Relaxed structures from a DFT study of interstitial H in amorphous In-Ga oxide (In:Ga = 2:1)

They can include metastable forms and reference structures, such as a clean host or a free molecule. Learned potentials proposed many of the starting structures, and made any amorphous part.

A periodic cell (Ga24HIn48O108, charge +1), relaxed in HSE06:
181
Lattice="13.1928 0 0 0 13.1928 0 0 0 13.1928" pbc="T T T"
O 12.455 8.049 0.124
O 4.626 10.558 0.099
In 11.291 12.213 0.147
O 9.309 3.259 0.185
In 1.304 6.929 0.172
O 3.986 2.811 0.253
In 8.318 9.222 0.319
In 4.746 7.122 0.426
Ga 0.359 1.706 0.468
In 0.508 9.774 0.489
O 6.628 2.614 0.641
In 3.253 11.997 0.674
In 8.075 12.311 0.701
O 9.607 0.504 0.766
Ga 10.94 7.059 0.916
O 6.66 8.019 0.874
O 1.804 0.342 1.186
O 12.356 0.592 1.339
Ga 10.74 4.14 1.255
O 5.547 5.408 1.325
In 7.53 6.103 1.346
Ga 5.239 3.663 1.362
O 4.647 0.319 1.455
O 1.423 2.949 1.496
O 7.24 10.666 1.615
O 12.106 10.837 1.629
O 1.794 10.854 1.647
O 9.671 5.771 1.702
In 8.38 2.102 1.809
O 3.881 8.281 1.855
In 5.36 9.706 1.867
O 12.221 4.96 2.217
O 1.157 7.501 2.182
O 9.173 8.858 2.187
In 3.063 1.645 2.309
O 10.366 2.676 2.383
In 0.424 12.385 2.429
O 7.438 0.233 2.476
Ga 0.386 3.842 2.711
O 11.389 7.645 2.668
O 4.285 11.373 2.818
O 4.35 3.215 2.943
In 10.9 9.766 2.896
Ga 5.649 12.774 2.993
Ga 11.411 1.371 3.181
O 7.39 3.129 3.339
O 7.451 6.426 3.358
In 13.003 6.573 3.592
In 2.712 7.833 3.557
O 12.865 2.449 3.697
In 9.616 6.445 3.707
In 7.981 9.744 3.714
O 1.39 4.976 3.755
O 12.029 12.9 3.762
O 6.027 8.944 3.862
Ga 2.849 10.989 3.946
O 9.523 11.125 3.854
O 4.18 6.421 4.029
O 4.897 0.872 4.087
O 2.217 1.033 4.145
Ga 5.92 7.031 4.143
O 1.114 11.457 4.184
Ga 5.843 2.503 4.276
O 6.628 11.694 4.278
O 9.826 1.318 4.44
In 8.437 12.867 4.429
O 9.593 4.527 4.483
In 3.359 4.562 4.551
Ga 8.651 2.925 4.745
H 12.905 9.145 4.694
O 3.25 9.416 4.78
O 12.049 9.631 4.764
O 9.142 8.099 4.896
O 0.931 7.726 5.024
O 5.283 3.951 5.247
O 11.456 6.433 5.158
O 7.206 1.582 5.312
Ga 3.494 0.469 5.386
In 0.794 2.131 5.424
In 12.562 11.668 5.366
In 5.516 10.421 5.527
O 3.618 11.808 5.544
O 2.44 3.315 5.93
O 6.389 6.899 5.947
In 10.968 4.52 5.989
O 7.495 9.697 6.104
In 10.83 8.291 6.192
Ga 7.854 7.898 6.34
O 12.212 2.832 6.382
O 9.303 3.014 6.511
In 10.389 1.164 6.568
O 8.821 12.856 6.553
O 12.06 13.185 6.651
O 4.457 1.218 6.773
O 1.8 0.867 6.865
In 5.55 5.079 6.904
O 3.664 6.048 6.932
Ga 0.866 7.562 6.854
In 6.502 0.694 7.039
In 2.58 10.546 7.016
O 10.532 10.223 7.136
O 0.535 11.089 7.133
O 4.623 9.717 7.272
O 6.375 11.812 7.317
Ga 3.051 2.301 7.482
O 9.231 7.568 7.515
In 8.537 10.993 7.457
O 12.391 8.142 7.615
O 0.74 5.964 7.761
O 2.12 8.61 7.796
In 4.144 7.788 7.919
O 7.247 4.768 7.966
O 11.049 4.808 8.012
O 4.221 3.727 8.095
In 0.412 13.045 8.076
In 2.467 5.036 8.441
In 12.272 3.141 8.491
O 1.46 3.181 8.485
In 8.68 3.275 8.506
In 12.13 10.113 8.469
O 10.331 1.882 8.607
Ga 5.184 11.15 8.583
O 3.416 11.752 8.565
O 7.231 1.718 8.652
O 5.939 7.194 8.752
In 12.254 6.155 9.062
O 8.178 9.744 9.151
O 12.8 1.354 9.343
Ga 9.29 8.178 9.253
O 12.119 12.001 9.449
O 3.405 1.52 9.526
Ga 7.025 5.722 9.529
O 3.061 6.847 9.673
In 10.754 0.378 9.937
O 0.506 9.963 9.916
O 8.983 12.313 9.905
O 5.591 12.589 9.882
In 4.774 3.125 9.968
O 5.05 9.988 10.03
Ga 3.518 12.92 10.018
O 10.563 6.972 10.062
O 1.537 12.861 10.117
In 1.418 1.943 10.185
O 10.507 9.591 10.226
O 12.5 4.307 10.266
O 8.483 4.462 10.254
O 8.02 7.182 10.294
In 1.707 8.338 10.283
In 7.399 0.535 10.383
In 6.373 8.482 10.416
O 5.644 4.967 10.526
O 0.005 7.231 10.575
O 3.088 4.26 10.69
Ga 0.302 11.621 10.702
Ga 8.986 10.667 10.78
Ga 4.087 5.965 11.016
O 8.947 1.75 11.243
O 6.093 2.154 11.187
In 11.607 8.285 11.422
In 9.365 6.003 11.555
O 5.033 7.457 11.622
In 5.566 11.265 11.647
O 7.426 9.95 11.683
O 11.391 0.507 11.865
O 3.862 12.853 11.904
In 7.657 3.429 11.984
O 1.225 2.255 12.135
Ga 12.42 4.393 12.063
O 1.802 8.686 12.371
O 12.993 11.3 12.391
O 6.8 12.884 12.373
Ga 10.26 1.783 12.645
O 7.731 5.415 12.643
In 2.404 3.921 12.718
O 9.536 11.074 12.734
In 5.238 1.154 12.827
O 11.083 5.508 12.776
O 3.192 5.941 12.801
O 9.819 7.86 12.761
O 0.692 5.064 12.885
O 11.9 2.934 13.147

A periodic cell (Ga24HIn48O108, charge +1), relaxed in r2SCAN:
181
Lattice="13.1928 0 0 0 13.1928 0 0 0 13.1928" pbc="T T T"
O 11.913 2.916 0.012
O 9.314 3.267 0.133
O 12.437 8.109 0.127
O 4.573 10.483 0.082
O 3.979 2.782 0.243
In 4.733 7.161 0.342
In 8.333 9.255 0.35
In 11.341 12.224 0.29
Ga 0.347 1.712 0.502
O 6.633 2.62 0.615
In 3.225 11.959 0.664
In 8.088 12.347 0.715
O 9.635 0.539 0.829
In 0.544 9.736 0.802
Ga 10.924 7.1 0.87
O 6.648 8.049 0.87
O 1.749 0.33 1.107
Ga 10.729 4.217 1.225
Ga 5.251 3.672 1.317
O 5.505 5.424 1.26
In 7.501 6.115 1.308
O 4.625 0.275 1.419
O 1.453 2.957 1.515
O 12.34 0.678 1.55
O 7.212 10.717 1.619
O 9.646 5.809 1.668
In 8.379 2.148 1.807
O 3.871 8.268 1.805
In 5.374 9.692 1.868
O 1.886 10.887 1.918
O 12.171 10.967 1.854
O 12.244 5.114 2.134
O 1.065 7.751 2.125
In 3.086 1.637 2.227
O 9.146 8.944 2.242
O 10.327 2.823 2.402
O 7.39 0.289 2.458
Ga 0.457 4.033 2.617
O 11.309 7.704 2.622
In 0.522 12.58 2.68
O 4.328 11.321 2.847
O 4.371 3.209 2.904
In 10.893 9.812 3.023
Ga 5.635 12.745 2.966
Ga 11.444 1.573 3.201
O 7.371 3.179 3.331
O 7.433 6.422 3.328
In 2.742 7.713 3.444
In 12.916 6.725 3.505
O 1.526 5.239 3.559
O 12.811 2.803 3.687
In 9.579 6.495 3.686
In 7.973 9.842 3.768
Ga 2.735 10.862 3.807
O 9.515 11.282 3.843
O 5.997 8.97 3.885
O 2.156 0.827 3.96
O 4.855 0.862 4.04
O 4.229 6.386 4.029
Ga 5.942 7.063 4.148
O 12.388 0.217 4.199
Ga 5.826 2.492 4.239
O 6.64 11.725 4.285
O 9.826 1.377 4.403
O 1.066 11.447 4.367
In 8.39 12.966 4.434
In 3.384 4.5 4.463
O 9.565 4.591 4.507
Ga 8.633 2.982 4.742
O 2.999 9.306 4.738
O 11.923 9.629 4.822
O 9.109 8.129 4.899
O 11.497 6.452 5.118
In 0.626 1.843 5.243
Ga 3.443 0.371 5.293
O 7.175 1.598 5.286
O 5.259 3.911 5.256
O 1.115 7.22 5.299
H 1.35 6.277 5.362
In 5.508 10.469 5.531
In 12.451 11.544 5.461
O 3.615 11.716 5.46
O 2.318 3.174 5.674
O 6.401 6.909 5.947
In 11.012 4.506 5.95
O 7.487 9.726 6.122
In 10.857 8.351 6.158
O 12.134 2.676 6.352
Ga 7.865 7.921 6.367
O 9.293 3.014 6.499
In 10.4 1.145 6.557
O 8.713 12.932 6.588
O 4.354 1.165 6.705
O 1.711 0.774 6.775
In 5.53 5.108 6.881
In 2.528 10.543 6.926
O 11.858 12.929 6.896
In 6.438 0.7 7.011
O 3.622 6.051 6.967
Ga 0.829 7.606 7.136
O 4.563 9.696 7.228
O 10.424 10.213 7.231
Ga 2.93 2.312 7.283
O 0.495 11.008 7.267
O 6.297 11.811 7.305
O 9.263 7.547 7.51
In 8.481 11.053 7.516
O 12.35 8.162 7.71
O 7.241 4.741 7.929
O 0.763 5.951 7.912
O 4.166 3.657 7.982
O 11.139 4.793 7.985
In 4.143 7.793 7.962
O 2.091 8.673 7.983
In 0.39 12.983 8.138
O 1.457 3.128 8.397
In 12.282 3.084 8.451
In 8.659 3.244 8.482
In 2.499 4.996 8.541
In 12.019 10.169 8.538
O 3.357 11.736 8.54
O 10.316 1.877 8.62
Ga 5.117 11.122 8.574
O 7.08 1.767 8.663
O 5.977 7.168 8.707
In 12.289 6.078 9.2
Ga 9.334 8.196 9.233
O 8.096 9.705 9.164
O 12.808 1.329 9.378
Ga 7.063 5.708 9.494
O 3.4 1.455 9.592
O 12.076 11.986 9.621
O 3.103 6.852 9.701
In 4.85 3.016 9.813
O 8.947 12.282 9.842
O 5.571 12.534 9.884
In 10.727 0.4 10.005
O 4.981 9.927 10.007
Ga 3.458 12.855 10.038
O 10.659 7.027 10.094
In 1.44 1.947 10.183
O 8.524 4.453 10.229
O 10.436 9.602 10.231
O 0.188 9.79 10.206
O 1.495 12.75 10.173
O 12.552 4.213 10.297
O 8.073 7.159 10.251
In 1.751 8.371 10.341
In 6.442 8.506 10.339
In 7.375 0.503 10.364
O 5.669 4.888 10.442
O 3.111 4.208 10.616
O 0.156 7.081 10.781
Ga 8.958 10.677 10.805
Ga 0.235 11.576 10.866
Ga 4.158 5.921 10.974
O 9.001 1.666 11.219
O 6.113 2.133 11.181
In 11.766 8.422 11.367
In 9.395 6.043 11.551
O 5.146 7.399 11.555
In 5.544 11.222 11.65
O 7.412 9.965 11.703
In 7.665 3.433 11.945
O 3.846 12.803 11.914
O 11.452 0.487 11.951
O 1.182 2.289 12.137
Ga 12.451 4.341 12.092
O 1.839 8.789 12.447
O 6.8 12.864 12.361
O 7.721 5.431 12.598
O 13.089 11.301 12.612
Ga 10.281 1.772 12.67
In 2.429 3.925 12.676
O 3.174 5.963 12.7
O 9.808 7.893 12.746
In 5.237 1.128 12.798
O 11.104 5.491 12.766
O 9.558 11.107 12.756
O 0.69 5.013 12.996
In 1.205 6.956 13.181

A periodic cell (Ga24HIn48O108, charge +1), relaxed in HSE06:
181
Lattice="13.1928 0 0 0 13.1928 0 0 0 13.1928" pbc="T T T"
O 11.906 2.935 0.001
In 1.248 6.962 0.086
O 12.444 8.112 0.13
O 4.589 10.508 0.091
O 3.978 2.802 0.225
O 9.307 3.265 0.158
In 8.339 9.252 0.347
In 11.316 12.235 0.258
In 4.778 7.127 0.361
Ga 0.337 1.729 0.491
O 6.631 2.61 0.621
In 0.517 9.782 0.712
In 3.24 11.969 0.679
In 8.077 12.337 0.72
O 9.611 0.534 0.815
Ga 10.925 7.098 0.88
O 6.676 8.033 0.875
O 1.752 0.334 1.123
Ga 10.73 4.201 1.233
Ga 5.248 3.66 1.317
O 5.543 5.404 1.276
In 7.529 6.109 1.315
O 4.617 0.3 1.429
O 12.334 0.673 1.504
O 1.444 2.962 1.503
O 7.207 10.702 1.61
O 9.661 5.803 1.69
In 8.374 2.131 1.811
O 3.904 8.245 1.798
O 12.149 10.965 1.807
In 5.37 9.692 1.863
O 1.865 10.875 1.855
O 12.252 5.091 2.138
In 3.067 1.638 2.229
O 1.097 7.675 2.153
O 9.163 8.955 2.226
O 10.327 2.793 2.402
O 7.392 0.271 2.464
Ga 0.454 4.009 2.634
O 11.324 7.704 2.623
In 0.493 12.553 2.619
O 4.309 11.331 2.827
O 4.366 3.191 2.9
In 10.895 9.819 3.008
Ga 5.631 12.748 2.971
Ga 11.442 1.55 3.202
O 7.446 6.42 3.328
O 7.384 3.139 3.355
In 2.771 7.71 3.437
In 12.915 6.704 3.502
O 1.522 5.189 3.587
O 12.816 2.766 3.687
In 9.588 6.474 3.704
In 7.97 9.828 3.74
Ga 2.736 10.861 3.801
O 9.484 11.269 3.814
O 6.007 8.962 3.881
O 2.18 0.871 3.99
O 4.233 6.371 4.036
O 12.382 0.179 4.141
O 4.875 0.854 4.062
Ga 5.952 7.051 4.15
Ga 5.84 2.475 4.262
O 1.072 11.463 4.303
O 6.625 11.712 4.282
O 9.823 1.358 4.42
In 3.388 4.477 4.443
In 8.386 12.944 4.445
O 9.576 4.571 4.518
O 3.008 9.302 4.698
Ga 8.652 2.957 4.753
O 11.892 9.674 4.815
O 9.119 8.121 4.89
O 11.494 6.443 5.106
Ga 3.454 0.37 5.297
O 7.177 1.577 5.319
In 0.644 1.865 5.251
O 5.247 3.898 5.259
H 1.348 6.261 5.33
O 1.113 7.2 5.285
In 12.491 11.562 5.431
In 5.519 10.465 5.543
O 3.603 11.71 5.467
O 2.316 3.201 5.696
In 11.019 4.497 5.949
O 6.418 6.888 5.944
In 10.86 8.367 6.144
O 7.488 9.716 6.118
Ga 7.873 7.914 6.35
O 12.142 2.682 6.355
O 9.295 3.005 6.515
In 10.391 1.137 6.569
O 8.746 12.892 6.577
O 4.341 1.163 6.72
O 1.696 0.799 6.788
O 11.876 12.945 6.844
In 5.518 5.095 6.879
In 6.417 0.698 7.029
O 3.646 6.056 7.018
In 2.549 10.566 6.973
Ga 0.846 7.601 7.118
O 4.571 9.705 7.235
O 0.515 11.036 7.243
Ga 2.924 2.33 7.287
O 10.432 10.19 7.261
O 6.308 11.815 7.312
O 9.263 7.563 7.5
In 8.496 11.028 7.493
O 12.367 8.175 7.665
O 7.207 4.728 7.945
O 0.775 5.969 7.934
O 2.103 8.678 7.946
O 4.159 3.653 8.009
O 11.166 4.796 7.963
In 4.142 7.807 7.983
In 0.368 13.001 8.113
O 1.462 3.133 8.428
In 12.278 3.088 8.456
In 8.636 3.232 8.487
In 12.049 10.158 8.525
O 10.311 1.874 8.626
In 2.495 5.004 8.553
Ga 5.141 11.134 8.591
O 3.382 11.74 8.569
O 7.127 1.722 8.659
O 5.967 7.193 8.73
In 12.273 6.081 9.183
Ga 9.327 8.201 9.225
O 8.121 9.726 9.168
O 12.801 1.332 9.363
Ga 7.041 5.713 9.497
O 12.079 11.992 9.58
O 3.398 1.473 9.654
O 3.086 6.893 9.722
In 4.798 3.058 9.867
O 8.956 12.303 9.899
O 5.579 12.546 9.902
In 10.725 0.392 9.991
O 5.025 9.947 10.02
O 10.629 7.013 10.078
Ga 3.472 12.87 10.056
In 1.423 1.917 10.184
O 8.501 4.453 10.224
O 8.063 7.162 10.247
O 10.45 9.594 10.249
O 0.235 9.825 10.16
O 1.498 12.772 10.156
O 12.506 4.229 10.294
In 7.373 0.514 10.383
O 5.64 4.92 10.45
In 1.711 8.358 10.356
In 6.444 8.505 10.362
O 3.095 4.261 10.626
O 0.093 7.118 10.726
Ga 8.969 10.676 10.806
Ga 0.24 11.589 10.823
Ga 4.141 5.961 10.988
O 8.963 1.704 11.237
O 6.097 2.152 11.18
In 11.718 8.38 11.385
In 9.382 6.039 11.54
O 5.142 7.419 11.58
O 7.425 9.963 11.706
In 5.556 11.23 11.66
O 11.411 0.502 11.931
O 3.852 12.803 11.929
In 7.669 3.428 11.952
O 1.179 2.298 12.129
Ga 12.44 4.37 12.088
O 1.804 8.769 12.447
O 6.79 12.872 12.377
O 7.741 5.417 12.61
O 13.055 11.33 12.562
Ga 10.257 1.779 12.668
In 2.419 3.935 12.668
O 3.19 5.966 12.738
O 9.812 7.884 12.75
In 5.23 1.135 12.8
O 11.088 5.502 12.768
O 9.55 11.108 12.772
O 0.7 5.05 12.945

A periodic cell (Ga24HIn48O108, charge -1), relaxed in r2SCAN:
181
Lattice="13.1928 0 0 0 13.1928 0 0 0 13.1928" pbc="T T T"
In 1.259 6.976 0.004
O 9.31 3.277 0.14
O 12.44 8.097 0.087
O 4.544 10.496 0.086
O 3.984 2.814 0.225
In 4.747 7.145 0.287
In 8.327 9.245 0.325
In 11.315 12.208 0.291
Ga 0.335 1.736 0.525
O 6.644 2.621 0.624
In 3.231 11.992 0.711
O 9.594 0.55 0.844
O 6.643 8.038 0.803
In 0.547 9.711 0.787
In 8.072 12.326 0.766
Ga 10.951 7.108 0.871
O 1.725 0.36 1.14
Ga 10.754 4.229 1.218
O 5.534 5.412 1.183
Ga 5.249 3.673 1.337
In 7.526 6.124 1.253
O 4.614 0.317 1.463
O 12.31 0.689 1.547
O 1.44 2.982 1.524
O 9.679 5.818 1.646
O 7.172 10.684 1.614
In 8.374 2.145 1.826
O 3.836 8.214 1.755
In 5.324 9.648 1.848
O 1.854 10.906 1.888
O 12.15 10.968 1.85
O 1.084 7.776 2.049
O 12.249 5.128 2.135
O 9.146 8.921 2.21
In 3.064 1.67 2.269
O 10.333 2.826 2.384
O 7.352 0.258 2.504
Ga 0.456 4.056 2.645
O 11.353 7.707 2.631
In 0.481 12.571 2.662
O 4.289 11.333 2.802
O 4.406 3.175 2.905
In 10.869 9.805 3.01
Ga 5.599 12.707 3.022
Ga 11.425 1.581 3.211
O 7.349 3.167 3.34
O 7.475 6.372 3.253
In 2.728 7.683 3.474
O 1.529 5.247 3.561
In 12.981 6.767 3.586
O 12.804 2.802 3.697
In 9.594 6.485 3.675
In 7.941 9.824 3.74
O 6.062 8.835 3.765
Ga 2.697 10.893 3.802
O 9.447 11.29 3.759
O 4.258 6.322 3.93
O 2.125 0.813 3.984
O 4.833 0.83 4.094
Ga 5.976 6.939 4.132
O 12.37 0.22 4.202
Ga 5.766 2.497 4.22
O 0.994 11.377 4.314
O 6.539 11.617 4.349
O 9.789 1.368 4.381
In 8.317 12.934 4.445
O 9.564 4.561 4.479
O 3.29 9.357 4.567
Ga 8.603 2.971 4.747
In 3.266 4.66 4.754
O 11.819 9.698 4.839
O 9.104 8.147 4.87
O 1.095 7.571 5.048
O 11.456 6.447 5.131
Ga 3.421 0.366 5.316
O 7.139 1.591 5.288
In 0.603 1.83 5.263
O 5.18 3.85 5.293
In 5.29 10.119 5.4
In 12.441 11.565 5.468
O 3.487 11.722 5.469
O 2.285 3.113 5.729
O 6.686 6.558 5.819
In 10.995 4.498 5.934
H 4.822 8.03 5.915
O 7.352 9.626 6.14
In 10.836 8.35 6.151
Ga 7.859 7.849 6.333
O 12.104 2.668 6.355
In 10.368 1.131 6.539
O 9.268 3.004 6.499
O 8.752 12.885 6.535
O 1.659 0.759 6.826
O 4.315 1.117 6.763
O 3.559 5.845 6.779
In 5.562 5.033 6.895
Ga 0.839 7.59 6.853
O 11.842 12.942 6.9
In 6.413 0.723 7.025
In 2.511 10.654 7.08
Ga 2.906 2.269 7.343
O 4.518 9.922 7.347
O 10.359 10.18 7.27
O 0.463 11.043 7.292
O 9.257 7.521 7.494
In 8.395 11.009 7.465
O 6.42 11.903 7.501
In 4.149 7.78 7.592
O 12.377 8.156 7.641
O 0.74 5.963 7.747
O 2.091 8.637 7.835
O 4.153 3.623 8.021
O 7.234 4.687 7.979
O 11.095 4.791 7.971
In 0.335 13.004 8.187
O 1.41 3.131 8.403
In 12.243 3.091 8.452
In 8.67 3.232 8.504
In 2.448 5 8.457
In 12.001 10.15 8.517
O 10.301 1.857 8.613
O 5.919 7.128 8.606
Ga 5.107 11.237 8.621
O 3.321 11.843 8.645
O 7.112 1.757 8.674
In 12.292 6.137 9.068
Ga 9.315 8.197 9.208
O 8.081 9.689 9.16
O 12.757 1.35 9.418
Ga 7.037 5.71 9.494
O 3.112 6.827 9.538
O 3.338 1.494 9.64
O 12.044 11.979 9.621
In 4.794 3.04 9.878
O 8.928 12.29 9.898
In 10.692 0.394 10.025
O 10.647 7.034 10.043
O 5.001 10.021 10.048
O 5.508 12.626 9.982
O 0.203 9.796 10.143
Ga 3.412 12.912 10.149
In 1.38 2 10.206
O 8.537 4.455 10.237
O 8.031 7.166 10.22
In 1.756 8.338 10.21
In 6.381 8.52 10.228
O 10.428 9.601 10.238
O 1.439 12.787 10.246
O 12.556 4.25 10.255
In 7.353 0.508 10.377
O 5.643 4.91 10.451
O 3.065 4.233 10.603
O 0.143 7.088 10.658
Ga 8.94 10.663 10.798
Ga 4.114 5.959 10.89
Ga 0.209 11.553 10.863
O 9.001 1.677 11.221
O 6.105 2.153 11.197
In 11.783 8.406 11.332
In 9.406 6.058 11.515
O 5.093 7.438 11.481
O 7.407 9.955 11.689
In 5.56 11.236 11.69
In 7.67 3.439 11.95
O 11.426 0.481 11.972
O 3.812 12.858 11.996
Ga 12.452 4.372 12.053
O 1.179 2.304 12.164
O 1.807 8.782 12.338
O 6.8 12.878 12.407
O 7.734 5.444 12.555
O 3.173 5.981 12.649
O 13.026 11.245 12.594
Ga 10.269 1.779 12.686
In 2.43 3.947 12.676
O 11.106 5.499 12.733
O 9.815 7.884 12.733
In 5.24 1.145 12.836
O 9.539 11.105 12.789
O 0.692 5.046 12.95
O 11.911 2.936 13.18

A periodic cell (Ga24HIn48O108, charge -1), relaxed in HSE06:
181
Lattice="13.1928 0 0 0 13.1928 0 0 0 13.1928" pbc="T T T"
In 1.299 6.969 0.099
O 12.435 8.084 0.113
O 4.562 10.523 0.093
O 3.99 2.837 0.19
O 9.306 3.268 0.16
In 11.299 12.203 0.243
In 4.787 7.109 0.312
In 8.327 9.236 0.32
Ga 0.334 1.75 0.52
O 6.648 2.605 0.624
In 0.526 9.736 0.703
In 3.243 12.007 0.717
O 9.57 0.538 0.83
O 6.672 8.012 0.809
In 8.063 12.312 0.77
Ga 10.95 7.084 0.9
O 1.731 0.374 1.163
Ga 10.755 4.2 1.222
O 5.566 5.393 1.212
Ga 5.251 3.656 1.325
In 7.548 6.109 1.268
O 4.607 0.339 1.471
O 12.305 0.674 1.489
O 1.437 2.993 1.515
O 7.168 10.662 1.601
O 9.688 5.8 1.667
In 8.368 2.125 1.83
O 3.865 8.197 1.75
In 5.315 9.653 1.844
O 1.832 10.903 1.806
O 12.127 10.953 1.793
O 12.252 5.104 2.127
O 1.105 7.732 2.085
O 9.168 8.925 2.185
In 3.051 1.672 2.285
O 10.333 2.788 2.381
O 7.353 0.235 2.513
In 0.445 12.532 2.586
Ga 0.446 4.032 2.66
O 11.359 7.692 2.651
O 4.268 11.352 2.783
O 4.431 3.133 2.885
In 10.874 9.803 2.994
Ga 5.594 12.711 3.032
Ga 11.422 1.551 3.21
O 7.486 6.359 3.264
O 7.363 3.128 3.359
In 2.745 7.706 3.474
O 1.5 5.204 3.602
In 12.991 6.75 3.596
O 12.805 2.761 3.692
In 9.606 6.459 3.694
O 6.077 8.821 3.75
In 7.943 9.807 3.701
O 9.42 11.273 3.725
Ga 2.709 10.922 3.814
O 4.245 6.328 3.949
O 2.148 0.876 4.03
O 12.363 0.174 4.131
O 4.852 0.816 4.126
Ga 5.979 6.924 4.13
Ga 5.767 2.493 4.228
O 0.993 11.38 4.234
O 6.523 11.592 4.341
O 9.786 1.35 4.397
O 9.577 4.539 4.491
O 3.325 9.377 4.524
In 8.315 12.908 4.452
Ga 8.617 2.943 4.757
In 3.235 4.695 4.804
O 11.789 9.737 4.833
O 9.115 8.137 4.857
O 1.111 7.557 5.035
O 11.457 6.437 5.13
Ga 3.427 0.377 5.334
O 7.135 1.579 5.317
In 0.619 1.863 5.277
O 5.149 3.851 5.285
In 5.303 10.09 5.394
In 12.479 11.581 5.432
O 3.45 11.734 5.484
O 2.261 3.164 5.784
O 6.67 6.561 5.827
In 10.999 4.491 5.937
H 4.829 8.051 5.902
In 10.84 8.365 6.141
O 7.363 9.618 6.139
Ga 7.867 7.843 6.307
O 12.113 2.681 6.363
In 10.358 1.128 6.55
O 9.268 2.997 6.513
O 8.8 12.837 6.51
O 1.646 0.797 6.848
O 4.301 1.134 6.784
O 3.571 5.853 6.81
Ga 0.864 7.589 6.84
O 11.862 12.968 6.837
In 5.551 5.015 6.89
In 6.387 0.73 7.04
In 2.531 10.67 7.127
O 0.482 11.075 7.246
O 4.544 9.949 7.342
O 10.377 10.148 7.316
Ga 2.895 2.295 7.368
In 8.414 10.987 7.448
O 9.253 7.526 7.476
O 6.462 11.925 7.537
In 4.161 7.8 7.575
O 12.393 8.162 7.602
O 0.752 5.984 7.769
O 2.133 8.639 7.762
O 7.201 4.674 7.992
O 11.116 4.798 7.954
O 4.145 3.635 8.053
In 0.307 13.02 8.152
O 1.412 3.144 8.457
In 12.247 3.107 8.462
In 8.649 3.22 8.507
In 2.442 5.016 8.486
In 12.056 10.13 8.511
O 10.294 1.855 8.618
O 5.881 7.143 8.634
Ga 5.138 11.245 8.63
O 7.151 1.72 8.669
O 3.354 11.848 8.67
In 12.27 6.158 9.044
Ga 9.301 8.189 9.191
O 8.113 9.696 9.168
O 12.743 1.354 9.399
Ga 7.005 5.709 9.495
O 3.067 6.858 9.58
O 12.058 11.983 9.582
O 3.347 1.518 9.681
In 4.754 3.084 9.929
O 8.941 12.301 9.949
In 10.695 0.384 10.006
O 10.589 7.003 10.027
O 0.387 9.902 10.008
O 5.518 12.636 10.004
O 5.051 10.038 10.055
In 1.366 1.944 10.213
O 12.507 4.287 10.249
O 8.505 4.443 10.233
O 8.007 7.159 10.212
In 1.724 8.336 10.249
O 1.456 12.839 10.231
Ga 3.444 12.934 10.155
In 6.375 8.511 10.251
O 10.464 9.592 10.261
In 7.354 0.514 10.39
O 5.617 4.941 10.469
O 3.056 4.284 10.618
O 0.043 7.183 10.599
Ga 8.956 10.652 10.795
Ga 0.244 11.574 10.813
Ga 4.092 5.996 10.912
O 8.966 1.7 11.237
O 6.091 2.164 11.194
In 11.659 8.32 11.397
In 9.377 6.028 11.503
O 5.08 7.459 11.513
O 7.424 9.946 11.69
In 5.577 11.24 11.698
O 11.388 0.489 11.948
In 7.672 3.42 11.958
Ga 12.436 4.391 12.048
O 3.816 12.865 12.006
O 1.166 2.318 12.155
O 1.771 8.748 12.359
O 6.794 12.88 12.422
O 12.995 11.246 12.525
O 7.742 5.417 12.575
Ga 10.247 1.775 12.685
In 2.418 3.954 12.666
O 11.086 5.508 12.725
O 3.186 5.98 12.698
O 9.816 7.86 12.738
In 5.235 1.148 12.836
O 9.532 11.097 12.799
O 0.699 5.08 12.89
O 11.903 2.951 13.17
